Relaxed structures: amorphous Si55K30Na15 oxide

A learned potential made each cell by melting and quenching, and DFT then relaxed it at 0 K.

A cell of the glass, with its volume free (K13Na7O58Si24), relaxed in r2SCAN+rVV10:
102
Lattice="11.6315 0 0 0 11.6315 0 0 0 11.6315" pbc="T T T"
O 4.827 2.115 0.136
K 1.974 5.78 0.108
K 11.368 10.529 0.122
Si 8.169 0.243 0.151
O 10.119 5.9 0.406
O 6.902 8.574 0.37
Si 3.376 2.818 0.646
O 7.388 1.578 0.748
O 9.646 3.295 0.714
O 6.334 5.014 0.651
Si 5.907 1.835 1.337
O 3.84 4.226 1.329
K 9.258 8.289 1.3
O 8.961 11.09 1.26
Si 9.972 4.632 1.469
Na 5.431 7.404 1.638
O 2.517 8.816 1.641
O 2.95 1.786 1.879
Si 5.413 4.591 1.864
O 5.323 0.588 2.246
O 11.479 4.535 2.153
O 5.94 3.063 2.391
O 11.525 9.218 2.402
O 1.148 6.748 2.506
Si 1.213 8.37 2.574
O 8.969 5.104 2.678
Si 3.805 0.831 2.871
O 3.056 11.032 2.871
Si 3.324 9.424 2.987
O 5.293 5.553 3.124
K 7.119 10.216 3.141
K 8.917 1.862 3.23
Si 0.426 5.502 3.335
O 4.77 8.9 3.272
O 8.513 7.575 3.721
Na 0.786 11.034 3.658
Si 9.168 6.15 3.93
O 2.044 8.86 3.966
O 10.808 6.277 4.104
O 3.869 1.415 4.378
O 1.393 4.833 4.369
K 3.323 6.47 4.422
K 6.258 7.207 4.764
O 10.046 3.187 5.133
K 10.067 9.151 5.118
O 1.39 0.789 5.173
O 8.801 11.526 5.188
Na 0.635 2.942 5.331
K 5.053 3.653 5.316
O 8.608 5.473 5.34
Si 2.923 0.813 5.644
O 3.52 10.866 5.689
Si 9.078 4.024 6.028
O 3.834 8.339 6.443
O 7.643 3.365 6.457
K 0.476 6.056 6.468
Si 8.217 11.563 6.646
O 4.429 5.816 6.861
Si 3.741 9.891 6.916
O 6.955 0.924 6.991
O 3.16 1.514 7.039
O 7.671 10.023 6.984
Si 4.61 7.25 7.443
O 6.216 7.799 7.372
O 9.744 4.475 7.49
O 10.127 7.943 7.461
Si 6.925 2.454 7.626
K 0.613 0.752 7.682
O 0.66 3.695 7.664
Na 8.341 6.489 7.714
O 5.132 10.184 7.741
O 9.321 0.344 7.865
Si 6.534 9.338 7.887
O 2.467 10.039 7.96
O 5.536 2.976 8.07
K 3.196 3.847 8.416
Si 10.938 3.858 8.44
O 1.028 7.666 8.382
Si 11.049 8.163 8.7
O 4.107 7.662 8.931
O 7.928 2.349 8.962
Si 1.616 9.088 8.953
Si 9.222 1.394 9.111
O 10.538 2.367 9.108
O 0.066 9.691 9.142
K 4.583 0.82 9.275
O 7.035 9.175 9.405
O 10.999 4.867 9.758
O 8.45 5.783 9.897
O 10.566 7.478 10.1
Si 9.924 5.971 10.409
O 2.344 8.898 10.372
Si 3.887 8.271 10.469
O 9.209 0.659 10.557
O 4.805 9.621 10.656
Na 6.494 6.537 10.776
Si 6.435 9.582 10.894
Na 7.712 3.75 11.03
O 6.885 11.136 11.079
O 2.27 2.966 11.163
Na 0.011 2.946 11.288
O 4.161 7.102 11.459

A cell of the glass, with its volume free (K14Na6O58Si24), relaxed in r2SCAN+rVV10:
102
Lattice="11.8465 0 0 0 11.8465 0 0 0 11.8465" pbc="T T T"
O 7.105 3.764 0.039
O 10.599 8.888 0.065
Si 8.469 3.183 0.554
O 9.669 4.34 0.599
O 5 10.502 0.577
O 3.479 1.126 0.87
O 0.667 1.959 0.892
Si 3.903 9.447 1.149
K 1.029 7.761 1.236
O 9.404 6.869 1.289
O 3.875 6.198 1.401
Si 9.84 8.469 1.374
O 8.892 11.671 1.355
O 8.375 9.191 1.718
Si 10.102 5.458 1.78
K 6.871 5.789 1.843
O 2.584 9.875 1.838
Na 1.885 0.09 2.145
Na 10.718 1.346 2.078
O 8.412 2.643 2.107
O 11.621 5.563 2.123
O 4.821 8.487 2.203
K 5.527 1.313 2.397
Si 8.235 10.651 2.532
K 1.655 3.758 2.566
Si 4.125 7.133 2.718
O 10.792 8.748 2.713
O 11.721 11.371 2.903
O 9.126 5.007 3.046
O 6.843 11.094 3.064
Si 9.072 3.388 3.425
O 2.704 7.331 3.514
Si 10.929 10.177 3.547
O 10.522 2.887 3.773
O 5.142 6.395 3.779
O 9.34 10.609 3.765
O 7.891 3.251 4.527
O 3.605 4.519 4.679
K 11.256 5.517 4.836
O 2.405 2.133 5.005
Si 2.49 7.782 5.073
O 11.498 9.821 5.059
Si 4.534 5.757 5.164
K 11.736 1.33 5.313
O 2.399 9.391 5.37
K 7.118 11.6 5.62
Si 2.926 3.412 5.733
O 0.963 7.539 5.651
O 3.661 6.965 5.864
Si 0.832 9.214 6.009
Si 8.176 2.938 6.105
O 5.654 5.264 6.207
O 1.68 4.341 6.348
O 8.97 1.612 6.398
O 6.642 2.83 6.717
O 8.853 4.358 6.687
O 4.059 3.276 6.927
Si 5.541 3.931 7.245
K 10.116 11.046 7.216
O 0.677 9.699 7.491
O 11.285 5.01 7.585
Si 0.868 4.218 7.735
O 0.461 2.642 7.908
K 7.092 7.077 7.908
Si 9.733 4.602 8.044
O 7.729 10.82 8.034
K 1.917 0.23 8.301
O 5.852 4.359 8.722
O 9.843 3.127 8.763
K 7.669 1.562 8.896
O 1.76 4.749 8.964
O 11.068 0.635 9.073
Si 11.172 2.187 9.055
O 9.174 5.69 9.054
Si 7.772 10.2 9.488
O 8.214 8.687 9.691
K 1.828 8.853 9.78
Na 10.197 7.727 10.016
O 6.256 10.323 10.198
Na 7.174 5.279 10.27
O 4.462 0.443 10.394
O 11.677 2.933 10.421
O 2.252 1.899 10.51
Si 1.773 5.436 10.463
O 8.652 11.238 10.534
O 3.297 6.021 10.64
O 0.615 6.507 10.602
Na 10.76 4.996 10.675
K 4.624 3.373 10.852
O 2.155 11.157 10.947
Si 5.54 11.378 11.182
Si 3.007 0.608 11.285
Si 1.113 2.681 11.412
O 5.788 6.677 11.419
K 11.466 11.304 11.479
O 8.973 1.838 11.561
O 1.711 4.22 11.586
Si 4.243 6.811 11.701
O 3.661 8.348 11.743
Na 6.959 8.568 11.703
Si 8.313 0.353 11.783
O 6.688 0.54 11.802

A cell of the glass, with its volume free (K12Na6O57Si24), relaxed in r2SCAN+rVV10:
99
Lattice="11.5471 0 0 0 11.5471 0 0 0 11.5471" pbc="T T T"
O 10.748 3.35 0.027
O 6.676 3.714 0.213
O 4.19 3.281 0.318
O 3.669 0.693 0.43
Si 3.064 2.186 0.69
K 2.151 5.312 0.788
O 5.608 8.165 1.126
K 10.054 0.96 1.306
O 8.071 5.44 1.528
Si 6.683 4.566 1.593
K 0.277 9.623 1.587
O 5.439 5.597 1.719
K 5.616 10.937 1.895
O 0.864 0.474 2.102
Si 5.081 7.101 2.221
O 2.811 2.318 2.288
O 3.463 7.159 2.302
O 8.476 7.809 2.577
Si 8.664 6.231 2.843
O 6.683 3.647 2.937
O 10.233 5.917 2.899
Si 1.917 1.133 3.032
O 1.061 6.892 2.964
O 9.712 10.12 3.162
O 0.622 4.306 3.379
O 2.21 9.191 3.451
O 10.181 2.268 3.634
Si 2.462 7.561 3.555
O 3.049 0.173 3.713
Si 0.077 5.827 3.68
O 5.729 7.443 3.657
Si 8.702 9.043 3.684
O 7.17 9.64 3.932
Si 0.034 3.002 4.14
O 7.91 5.624 4.138
O 4.667 9.822 4.078
O 1.252 1.945 4.341
Si 7.039 4.263 4.45
Si 3.104 10.224 4.39
Si 5.874 8.813 4.561
O 2.937 7.063 4.956
O 9.083 8.202 5.046
O 8.086 3.175 5.101
Si 9.524 2.435 5.204
O 0.003 6.066 5.246
K 3.823 2.542 5.446
O 5.824 4.485 5.432
O 10.87 3.4 5.569
K 11.283 10.528 5.703
O 2.657 10.198 5.893
O 5.903 8.601 6.117
K 7.113 11.497 6.052
O 9.471 1.213 6.181
Na 3.706 5.401 6.173
Na 3.643 8.28 6.734
Si 9.217 8.388 6.681
Si 11.194 6.279 6.804
Na 6.352 6.422 6.894
O 10.794 7.873 6.944
O 8.934 9.866 7.115
O 2.422 3.86 7.337
O 9.947 5.409 7.324
O 4.791 1.3 7.377
K 0.449 1.938 7.382
O 8.291 7.337 7.544
K 6.959 3.162 7.591
Na 2.817 11.439 7.637
O 0.922 5.999 7.763
O 4.387 6.576 8.016
Na 6.826 9.335 8.185
O 0.653 10.986 8.357
Si 1.678 4.689 8.459
Si 8.948 6.092 8.508
O 6.723 0.077 8.743
K 9.232 0.239 8.714
Si 5.352 0.86 8.804
O 7.831 5.047 8.893
O 0.614 3.764 9.315
K 0.378 8.179 9.358
Si 4.109 6.042 9.472
O 4.092 11.523 9.492
O 2.579 5.426 9.636
O 9.791 6.695 9.727
O 5.56 2.187 9.841
O 5.093 4.811 9.921
Si 0.382 11.225 9.917
O 0.013 1.304 10.046
O 6.301 8.781 10.209
Si 0.327 2.803 10.633
O 4.137 7.178 10.673
O 10.786 10.381 10.656
O 1.806 10.873 10.723
Si 5.376 3.483 10.762
Na 9.098 4.737 10.946
Si 3.386 11.069 10.866
Si 5.085 8.448 11.117
K 8.684 8.545 11.189
O 1.795 2.622 11.372
O 4.049 9.713 11.43

A cell of the glass, with its volume free (K13Na7O58Si24), relaxed in r2SCAN+rVV10:
102
Lattice="11.825 0 0 0 11.825 0 0 0 11.825" pbc="T T T"
O 9.107 2.254 0.03
O 10.703 4.395 0.176
O 1.355 8.81 0.199
O 6.491 1.366 0.294
K 3.405 11.747 0.291
Na 4.962 3.144 0.439
O 7.218 5.998 0.374
O 11.69 1.828 0.619
K 1.776 3.669 0.606
Si 10.519 2.899 0.695
Si 7.746 2.064 0.912
O 10.737 8.438 1.026
K 6.859 10.518 1.121
O 7.312 3.592 1.399
Si 0.484 8.174 1.445
K 10.618 11.289 1.377
Si 7.045 5.134 1.75
O 0.788 6.646 1.75
O 5.507 5.322 2.177
Na 10.616 5.545 2.188
O 8.313 1.264 2.271
O 10.176 3.098 2.375
O 3.717 3.312 2.357
O 2.792 10.926 2.729
O 8.123 5.751 2.766
O 0.74 9.108 2.797
Si 4.518 4.405 3.199
Si 9.251 2.145 3.289
K 4.689 0.828 3.592
K 1.433 1.806 3.633
Si 1.822 10.073 3.605
O 6.196 10.336 3.606
Na 1.839 6.377 3.708
K 5.17 7.898 4.044
O 5.669 3.556 4.102
O 3.762 5.443 4.126
O 10.173 1.202 4.247
O 8.268 2.948 4.255
Si 8.528 6.043 4.348
O 10.081 5.825 4.504
O 0.834 11.06 4.518
O 8.088 7.595 4.663
O 8.631 11.016 4.675
O 2.513 9.041 4.752
Si 7.011 10.717 4.884
Si 7.009 3.618 4.996
Na 10.879 7.932 4.981
O 7.474 5.146 5.246
Si 9.557 0.268 5.46
O 6.419 0.26 5.603
O 3.348 1.285 5.72
O 1.078 6.972 5.751
O 6.994 9.527 6.038
Si 1.769 8.349 6.069
Si 0.474 10.993 6.106
O 1.079 2.618 6.217
Si 8.113 8.327 6.151
K 3.929 3.92 6.26
O 10.765 11.448 6.293
O 6.702 2.815 6.366
K 11.597 4.728 6.442
O 0.594 9.423 6.537
O 8.685 1.089 6.551
Si 2.141 1.551 6.728
O 9.546 8.702 6.658
Si 7.046 1.25 6.777
O 1.415 0.05 7.052
O 7.428 7.194 7.129
O 2.858 8.345 7.307
K 4.295 11.206 7.491
O 6.557 0.843 8.203
O 2.767 1.867 8.24
O 5.16 6.36 8.183
Si 6.52 7.238 8.41
Na 10.891 8.558 8.397
O 3.931 4.116 8.834
O 6.189 8.774 8.847
Si 2.681 8.095 8.906
Si 4.196 5.612 9.276
O 2.835 6.509 9.291
K 8.108 10.821 9.278
O 1.213 8.542 9.418
Si 2.877 2.941 9.487
O 7.197 6.549 9.739
O 3.784 8.922 9.713
K 0.275 1.193 9.77
O 1.497 3.651 9.828
Na 5.545 1.094 10.117
Si 5.31 9.231 10.186
O 10.164 7.463 10.377
O 1.72 11.014 10.445
O 5.53 10.709 10.611
O 3.653 2.279 10.724
O 4.952 5.645 10.749
K 0.542 5.968 10.692
Si 0.967 9.672 10.663
O 11.157 9.864 10.659
Na 9.158 5.567 10.816
Si 6.246 6.605 11.076
Si 10.052 8.743 11.329
O 5.709 8.105 11.352
O 8.716 9.564 11.526

A cell of the glass, with its volume free (K14Na6O58Si24), relaxed in r2SCAN+rVV10:
102
Lattice="11.7915 0 0 0 11.7915 0 0 0 11.7915" pbc="T T T"
K 4.14 9.249 0.315
O 4.096 4.544 0.432
K 10.575 3.928 0.465
O 0.644 11.736 0.529
K 8.578 11.024 0.598
O 6.102 2.879 0.745
O 3.241 11.748 0.731
Si 2.968 5.773 0.836
O 1.569 5.016 1.028
K 0.332 7.428 1.156
Si 7.586 2.282 1.308
Si 4.824 3.512 1.46
O 3.838 2.305 1.871
O 8.424 3.478 1.922
Si 0.302 0.584 2.014
O 11.119 1.804 1.994
Si 3.267 0.837 2.106
O 7.479 0.971 2.217
O 3.596 6.363 2.294
O 1.755 1.101 2.648
Na 0.885 3.546 2.64
O 5.139 4.323 2.844
O 11.656 11.122 3.001
K 7.787 5.602 3.113
O 4.064 0.036 3.269
Na 9.4 2.003 3.377
Si 4.072 5.389 3.497
O 11.67 8.589 3.542
O 10.28 6.343 3.564
O 2.214 9.955 3.564
Si 0.602 9.978 3.887
O 2.785 4.595 4.085
K 6.725 11.216 4.078
Si 11.304 7.202 4.376
Si 3.398 10.798 4.389
O 1.012 6.553 4.613
O 4.834 6.176 4.686
O 0.448 3.922 4.892
Si 1.515 5.056 5.087
O 4.515 9.931 5.055
Na 1.974 2.214 5.156
O 9.535 2.097 5.535
O 0.509 10.149 5.513
O 2.547 11.733 5.465
O 7.078 4.934 5.585
K 9.744 4.701 5.706
O 10.817 7.616 5.908
O 0.192 0.893 5.991
Si 5.684 5.529 5.973
K 2.971 7.951 6.016
Si 1.159 11.427 6.29
O 2.21 5.349 6.543
O 7.375 11.492 6.546
Si 10.565 1.536 6.569
K 6.957 2.386 6.565
O 9.452 9.798 6.694
O 4.736 4.508 6.792
O 8.376 7.422 6.791
O 5.781 6.87 6.979
Si 9.778 8.251 6.957
O 2.81 2.784 7.093
Na 5.443 10.428 7.072
Si 3.191 4.28 7.424
Si 8.659 11.095 7.361
O 9.892 0.374 7.524
O 11.209 2.651 7.594
Si 7.119 7.268 7.782
O 1.386 11.238 7.877
O 9.637 4.619 8.427
O 2.337 8.794 8.443
O 10.266 8.028 8.494
O 6.712 8.649 8.55
Na 1.55 1.871 8.557
O 3.988 10.956 8.594
Si 2.556 10.326 8.793
Si 10.727 3.435 8.926
O 3.191 4.811 8.934
O 7.46 6.129 8.914
O 8.315 10.703 8.94
O 7.09 2.21 9.18
K 1.043 6.589 9.268
K 4.205 7.287 9.333
Si 8.738 5.347 9.574
O 9.805 2.344 9.749
Si 7.403 9.592 9.745
K 11.115 11.014 9.747
O 0.099 4.029 9.782
K 5.494 4.192 9.865
Si 9.966 7.958 10.131
K 5.241 0.651 10.249
Si 8.238 2.536 10.198
O 9.674 6.355 10.434
O 2.034 10.659 10.379
O 8.529 8.656 10.474
O 8.176 4.197 10.563
O 2.141 1.546 10.68
Na 2.066 3.788 10.745
O 6.398 10.135 10.822
O 11.148 8.573 10.936
Si 2.003 0.152 11.385
O 8.18 1.751 11.623
O 3.009 6.961 11.582
